Relaxed structures: BaSbAs2

In BaSbAs2, one Sb atom in 8 was replaced by In, Pb or Bi. All runs used one cell of 32 atoms, in which the atoms and the lattice relaxed.

BaSbAs2 (C2/m), relaxed in HSE06:
{"group": "C2/m", "cell": {"a": 10.367, "b": 8.029, "c": 6.268, "beta": 112.89}, "sites": [["As", "8j", 0.1495, 0.2278, 0.8155], ["Ba", "4i", 0.1561, 0, 0.3211], ["Sb", "4i", 0.0001, 0.5, 0.7747]]}

BaSbAs2 (C2/m), relaxed in HSEsol:
{"group": "C2/m", "cell": {"a": 10.239, "b": 7.92, "c": 6.175, "beta": 112.88}, "sites": [["As", "8j", 0.1493, 0.226, 0.8143], ["Ba", "4i", 0.1554, 0, 0.3205], ["Sb", "4i", 0.0019, 0.5, 0.2284]]}

In substituting for Sb in BaSbAs2 (C2/m), 1 in 8, relaxed in r2SCAN:
32
Lattice="2.3864 8.0714 -5.733 -2.3864 8.0714 5.733 10.4914 0 -0.0212" pbc="T T T"
Sb 6.999 8.071 -4.376
Ba 3.166 8.071 -3.889
Ba 9.661 8.071 -1.886
Ba 4.396 4.08 -1.83
Ba 4.396 12.063 -1.83
Sb 11.01 4.019 -1.32
In 6.036 8.071 -1.297
Sb 11.01 12.123 -1.32
As 2.012 1.852 -1.057
As 7.243 2.205 -1.074
As 7.399 5.784 -1.113
As 1.987 6.203 -1.057
As 1.987 9.94 -1.057
As 7.399 10.359 -1.113
As 7.243 13.938 -1.074
As 2.012 14.29 -1.057
As 8.475 1.842 1.023
As 8.515 6.184 1.021
As 8.515 9.958 1.021
As 8.475 14.3 1.023
As 3.168 2.191 1.088
As 3.153 5.857 1.071
As 3.153 10.286 1.071
As 3.168 13.951 1.088
Sb 4.575 8.071 1.165
Sb -0.506 3.999 1.336
Sb -0.506 12.143 1.336
Ba 6.121 4.05 1.833
Ba 6.121 12.093 1.833
Ba 0.835 8.071 1.893
Ba 7.214 8.071 3.793
Sb 3.432 8.071 4.417

In substituting for Sb in BaSbAs2 (C2/m), 1 in 8, relaxed in PBEsol:
32
Lattice="2.3441 7.8302 -5.6684 -2.3441 7.8302 5.6684 10.2927 0 -0.0263" pbc="T T T"
Sb 6.945 7.83 -4.312
Ba 3.147 7.83 -3.864
Ba 9.468 7.83 -1.855
Ba 4.308 3.967 -1.794
Ba 4.308 11.694 -1.794
In 5.761 7.83 -1.362
Sb 10.744 3.916 -1.345
Sb 10.744 11.744 -1.345
As 1.979 1.757 -1.072
As 7.136 2.215 -1.086
As 7.257 5.586 -1.099
As 1.963 6.081 -1.056
As 1.963 9.579 -1.056
As 7.257 10.074 -1.099
As 7.136 13.445 -1.086
As 1.979 13.903 -1.072
As 8.306 1.751 1.021
As 8.341 6.058 1.023
As 8.341 9.602 1.023
As 8.306 13.909 1.021
As 3.114 2.181 1.063
As 3.076 5.625 1.08
As 3.076 10.035 1.08
As 3.114 13.48 1.063
Sb 4.537 7.83 1.247
Sb -0.436 3.889 1.363
Sb -0.436 11.772 1.363
Ba 5.999 3.934 1.793
Ba 5.999 11.726 1.793
Ba 0.827 7.83 1.853
Ba 7.077 7.83 3.782
Sb 3.344 7.83 4.311

In substituting for Sb in BaSbAs2 (C2/m), 1 in 8, relaxed in HSE06:
32
Lattice="2.3995 8.0772 -5.7015 -2.3995 8.0772 5.7015 10.4954 0 -0.0434" pbc="T T T"
Sb 7.016 8.077 -4.378
Ba 3.16 8.077 -3.905
Ba 9.675 8.077 -1.903
Ba 4.375 4.079 -1.813
Ba 4.375 12.076 -1.813
Sb 11.02 4.014 -1.336
Sb 11.02 12.14 -1.336
In 6.171 8.077 -1.166
As 7.214 2.204 -1.09
As 7.419 5.758 -1.141
As 1.971 6.203 -1.066
As 1.971 9.952 -1.066
As 7.419 10.396 -1.141
As 7.214 13.95 -1.09
As 2 1.847 -1.042
As 2 14.308 -1.042
As 8.479 1.84 0.989
As 8.537 6.184 1.003
As 8.537 9.97 1.003
As 8.479 14.315 0.989
As 3.177 2.184 1.1
As 3.157 5.854 1.051
Sb 4.541 8.077 1.128
As 3.157 10.3 1.051
As 3.177 13.971 1.1
Sb -0.518 3.993 1.318
Sb -0.518 12.161 1.318
Ba 6.142 4.058 1.781
Ba 6.142 12.096 1.781
Ba 0.839 8.077 1.867
Ba 7.177 8.077 3.757
Sb 3.404 8.077 4.399

In substituting for Sb in BaSbAs2 (C2/m), 1 in 8, relaxed in HSEsol:
32
Lattice="2.3668 7.9561 -5.6254 -2.3668 7.9561 5.6254 10.3498 0 -0.044" pbc="T T T"
Sb 6.937 7.956 -4.311
Ba 3.123 7.956 -3.833
Ba 9.536 7.956 -1.871
Ba 4.325 4.021 -1.783
Ba 4.325 11.891 -1.783
Sb 10.844 3.957 -1.332
Sb 10.844 11.955 -1.332
In 6.029 7.956 -1.222
As 7.128 2.191 -1.086
As 7.312 5.667 -1.122
As 1.943 6.125 -1.053
As 1.943 9.787 -1.053
As 7.312 10.245 -1.122
As 7.128 13.721 -1.086
As 1.974 1.808 -1.04
As 1.974 14.104 -1.04
As 8.361 1.801 0.983
As 8.418 6.109 0.997
As 8.418 9.803 0.997
As 8.361 14.111 0.983
As 3.132 2.17 1.083
As 3.107 5.75 1.05
Sb 4.495 7.956 1.13
As 3.107 10.162 1.05
As 3.132 13.742 1.083
Sb -0.489 3.936 1.321
Sb -0.489 11.976 1.321
Ba 6.046 4.001 1.755
Ba 0.822 7.956 1.84
Ba 6.046 11.911 1.755
Ba 7.095 7.956 3.708
Sb 3.358 7.956 4.308

Pb substituting for Sb in BaSbAs2 (C2/m), 1 in 8, relaxed in r2SCAN:
32
Lattice="2.397 7.9978 -5.8488 -2.397 7.9978 5.8488 10.4111 0 -0.0732" pbc="T T T"
Sb 7.092 7.998 -4.58
Ba 3.201 7.998 -4.031
Ba 4.381 4.024 -1.904
Ba 9.563 7.998 -1.946
Ba 4.381 11.972 -1.904
Pb 5.634 7.998 -1.473
Sb 10.944 4.003 -1.375
Sb 10.944 11.992 -1.375
As 2.019 1.826 -1.086
As 7.212 2.197 -1.12
As 7.284 5.768 -1.134
As 2.017 6.181 -1.055
As 2.017 9.815 -1.055
As 7.284 10.227 -1.134
As 7.212 13.799 -1.12
As 2.019 14.17 -1.086
As 8.388 1.83 1.002
As 3.193 2.17 1.045
As 8.409 6.157 0.989
As 8.409 9.839 0.989
As 3.193 13.826 1.045
As 8.388 14.165 1.002
As 3.158 5.822 1.096
As 3.158 10.174 1.096
Sb -0.504 3.986 1.338
Sb 4.66 7.998 1.283
Sb -0.504 12.009 1.338
Ba 6.044 4.011 1.865
Ba 0.83 7.998 1.908
Ba 6.044 11.984 1.865
Ba 7.153 7.998 3.867
Sb 3.355 7.998 4.48

Pb substituting for Sb in BaSbAs2 (C2/m), 1 in 8, relaxed in PBEsol:
32
Lattice="2.3462 7.8032 -5.7403 -2.3462 7.8032 5.7403 10.2374 0 -0.0525" pbc="T T T"
Sb 7.009 7.803 -4.451
Ba 3.145 7.803 -3.972
Ba 9.403 7.803 -1.887
Ba 4.29 3.93 -1.842
Ba 4.29 11.676 -1.842
Pb 5.511 7.803 -1.464
Sb 10.713 3.913 -1.375
Sb 10.713 11.694 -1.375
As 1.985 1.739 -1.079
As 7.091 2.205 -1.107
As 7.176 5.584 -1.108
As 1.984 6.085 -1.053
As 1.984 9.521 -1.053
As 7.176 10.023 -1.108
As 7.091 13.401 -1.107
As 1.985 13.867 -1.079
As 8.241 1.746 1.01
As 8.269 6.063 1.013
As 8.269 9.544 1.013
As 8.241 13.861 1.01
As 3.133 2.162 1.051
As 3.102 5.632 1.091
As 3.102 9.974 1.091
As 3.133 13.444 1.051
Sb 4.624 7.803 1.316
Sb -0.452 3.894 1.361
Sb -0.452 11.712 1.361
Ba 5.955 3.918 1.817
Ba 5.955 11.689 1.817
Ba 0.826 7.803 1.861
Ba 7.028 7.803 3.846
Sb 3.278 7.803 4.355

Pb substituting for Sb in BaSbAs2 (C2/m), 1 in 8, relaxed in HSE06:
32
Lattice="2.3959 7.9598 -5.8282 -2.3959 7.9598 5.8282 10.3879 0 -0.0805" pbc="T T T"
Sb 7.083 7.96 -4.578
Ba 3.208 7.96 -4.03
Ba 4.362 4.007 -1.89
Ba 9.535 7.96 -1.938
Ba 4.362 11.913 -1.89
Pb 5.625 7.96 -1.475
Sb 0.53 3.986 -1.292
Sb 0.53 11.934 -1.292
As 2.011 1.813 -1.084
As 7.194 2.195 -1.123
As 7.266 5.732 -1.133
As 7.266 10.187 -1.133
As 7.194 13.724 -1.123
As 2.011 14.107 -1.084
As 2.008 6.158 -1.049
As 2.008 9.762 -1.049
As 8.37 1.816 0.99
As 3.19 2.165 1.037
As 8.393 6.132 0.982
As 8.393 9.788 0.982
As 3.19 13.755 1.037
As 8.37 14.104 0.99
As 3.153 5.789 1.093
As 3.153 10.131 1.093
Sb -0.504 3.966 1.331
Sb 4.652 7.96 1.268
Sb -0.504 11.953 1.331
Ba 6.036 3.992 1.847
Ba 6.036 11.927 1.847
Ba 0.836 7.96 1.894
Ba 7.126 7.96 3.854
Sb 3.345 7.96 4.457

Pb substituting for Sb in BaSbAs2 (C2/m), 1 in 8, relaxed in HSEsol:
32
Lattice="2.3639 7.8484 -5.7433 -2.3639 7.8484 5.7433 10.2609 0 -0.0744" pbc="T T T"
Sb 7.005 7.848 -4.489
Ba 3.162 7.848 -3.969
Ba 4.311 3.955 -1.859
Ba 9.425 7.848 -1.909
Ba 4.311 11.742 -1.859
Pb 5.545 7.848 -1.455
Sb 10.77 3.932 -1.366
Sb 10.77 11.765 -1.366
As 1.987 1.774 -1.075
As 7.103 2.183 -1.111
As 7.179 5.642 -1.116
As 7.179 10.054 -1.116
As 7.103 13.514 -1.111
As 1.987 13.923 -1.075
As 1.982 6.091 -1.045
As 1.982 9.606 -1.045
As 8.267 1.779 0.985
As 3.15 2.151 1.031
As 8.294 6.066 0.983
As 8.294 9.631 0.983
As 3.15 13.546 1.031
As 8.267 13.918 0.985
As 3.114 5.693 1.079
As 3.114 10.004 1.079
Sb -0.483 3.913 1.327
Sb 4.607 7.848 1.274
Sb -0.483 11.784 1.327
Ba 5.961 3.94 1.816
Ba 5.961 11.757 1.816
Ba 0.821 7.848 1.865
Ba 7.045 7.848 3.812
Sb 3.294 7.848 4.382

Bi substituting for Sb in BaSbAs2 (C2/m), 1 in 8, relaxed in r2SCAN:
32
Lattice="2.3906 8.0637 -5.8315 -2.3906 8.0637 5.8315 10.3949 0 -0.0683" pbc="T T T"
Sb 7.054 8.064 -4.56
Ba 3.198 8.064 -4.013
Ba 4.355 4.025 -1.902
Ba 9.549 8.064 -1.935
Ba 4.355 12.103 -1.902
Bi 5.693 8.064 -1.396
Sb 0.544 4.036 -1.316
Sb 0.544 12.092 -1.316
As 1.999 1.842 -1.08
As 7.197 2.196 -1.121
As 7.238 5.821 -1.114
As 2.008 6.224 -1.079
As 2.008 9.903 -1.079
As 7.238 10.306 -1.114
As 7.197 13.932 -1.121
As 1.999 14.286 -1.08
As 8.39 1.846 1.009
As 8.404 6.213 1.016
As 8.404 9.914 1.016
As 8.39 14.282 1.009
As 3.193 2.184 1.055
As 3.181 5.868 1.066
As 3.181 10.259 1.066
As 3.193 13.943 1.055
Sb -0.529 4.026 1.323
Sb 4.631 8.064 1.325
Sb -0.529 12.101 1.323
Ba 6.046 4.037 1.84
Ba 6.046 12.091 1.84
Ba 0.839 8.064 1.884
Ba 7.153 8.064 3.878
Sb 3.356 8.064 4.471

Bi substituting for Sb in BaSbAs2 (C2/m), 1 in 8, relaxed in PBEsol:
32
Lattice="2.3397 7.8614 -5.7223 -2.3397 7.8614 5.7223 10.213 0 -0.0509" pbc="T T T"
Sb 6.967 7.861 -4.428
Ba 3.143 7.861 -3.945
Ba 9.371 7.861 -1.872
Ba 4.267 3.929 -1.842
Ba 4.267 11.794 -1.842
Sb 10.703 3.936 -1.387
Bi 5.558 7.861 -1.398
Sb 10.703 11.787 -1.387
As 1.97 1.743 -1.077
As 7.076 2.204 -1.107
As 7.124 5.614 -1.095
As 1.978 6.126 -1.073
As 1.978 9.597 -1.073
As 7.124 10.109 -1.095
As 7.076 13.519 -1.107
As 1.97 13.98 -1.077
As 8.234 1.748 1.017
As 8.252 6.112 1.028
As 8.252 9.611 1.028
As 8.234 13.975 1.017
As 3.128 2.183 1.055
As 3.118 5.666 1.064
As 3.118 10.057 1.064
As 3.128 13.54 1.055
Sb -0.475 3.925 1.343
Sb -0.475 11.798 1.343
Sb 4.592 7.861 1.354
Ba 5.95 3.936 1.799
Ba 0.835 7.861 1.834
Ba 5.95 11.786 1.799
Ba 7.026 7.861 3.842
Sb 3.267 7.861 4.347

Bi substituting for Sb in BaSbAs2 (C2/m), 1 in 8, relaxed in HSE06:
32
Lattice="2.3912 8.0415 -5.8047 -2.3912 8.0415 5.8047 10.3748 0 -0.0773" pbc="T T T"
Sb 7.042 8.042 -4.551
Ba 3.206 8.042 -4.008
Ba 4.338 4.015 -1.884
Ba 9.522 8.042 -1.924
Ba 4.338 12.068 -1.884
Bi 5.687 8.042 -1.389
Sb 0.545 4.025 -1.304
Sb 0.545 12.058 -1.304
As 1.99 1.834 -1.079
As 7.178 2.194 -1.124
As 7.22 5.803 -1.116
As 1.999 6.211 -1.076
As 1.999 9.872 -1.076
As 7.22 10.28 -1.116
As 7.178 13.889 -1.124
As 1.99 14.249 -1.079
As 8.378 1.837 0.998
As 3.191 2.182 1.047
As 8.393 6.198 1.007
As 8.393 9.885 1.007
As 3.191 13.901 1.047
As 8.378 14.246 0.998
As 3.179 5.849 1.06
As 3.179 10.234 1.06
Sb -0.529 4.014 1.311
Sb 4.62 8.042 1.308
Sb -0.529 12.069 1.311
Ba 6.044 4.025 1.814
Ba 6.044 12.058 1.814
Ba 0.846 8.042 1.863
Ba 7.124 8.042 3.863
Sb 3.347 8.042 4.451

Bi substituting for Sb in BaSbAs2 (C2/m), 1 in 8, relaxed in HSEsol:
32
Lattice="2.3595 7.9307 -5.7222 -2.3595 7.9307 5.7222 10.2441 0 -0.0733" pbc="T T T"
Sb 6.969 7.931 -4.47
Ba 3.161 7.931 -3.949
Ba 4.288 3.962 -1.853
Ba 9.406 7.931 -1.893
Ba 4.288 11.9 -1.853
Sb 10.768 3.97 -1.376
Bi 5.6 7.931 -1.382
Sb 10.768 11.891 -1.376
As 1.966 1.795 -1.07
As 7.087 2.179 -1.114
As 7.129 5.709 -1.103
As 1.973 6.141 -1.067
As 1.973 9.721 -1.067
As 7.129 10.153 -1.103
As 7.087 13.683 -1.114
As 1.966 14.066 -1.07
As 8.272 1.798 0.992
As 3.151 2.166 1.04
As 8.287 6.129 1.002
As 8.287 9.732 1.002
As 3.151 13.696 1.04
As 8.272 14.063 0.992
As 3.14 5.754 1.051
As 3.14 10.108 1.051
Sb -0.509 3.959 1.309
Sb 4.577 7.931 1.307
Sb -0.509 11.902 1.309
Ba 5.962 3.97 1.787
Ba 0.831 7.931 1.833
Ba 5.962 11.891 1.787
Ba 7.042 7.931 3.817
Sb 3.292 7.931 4.371
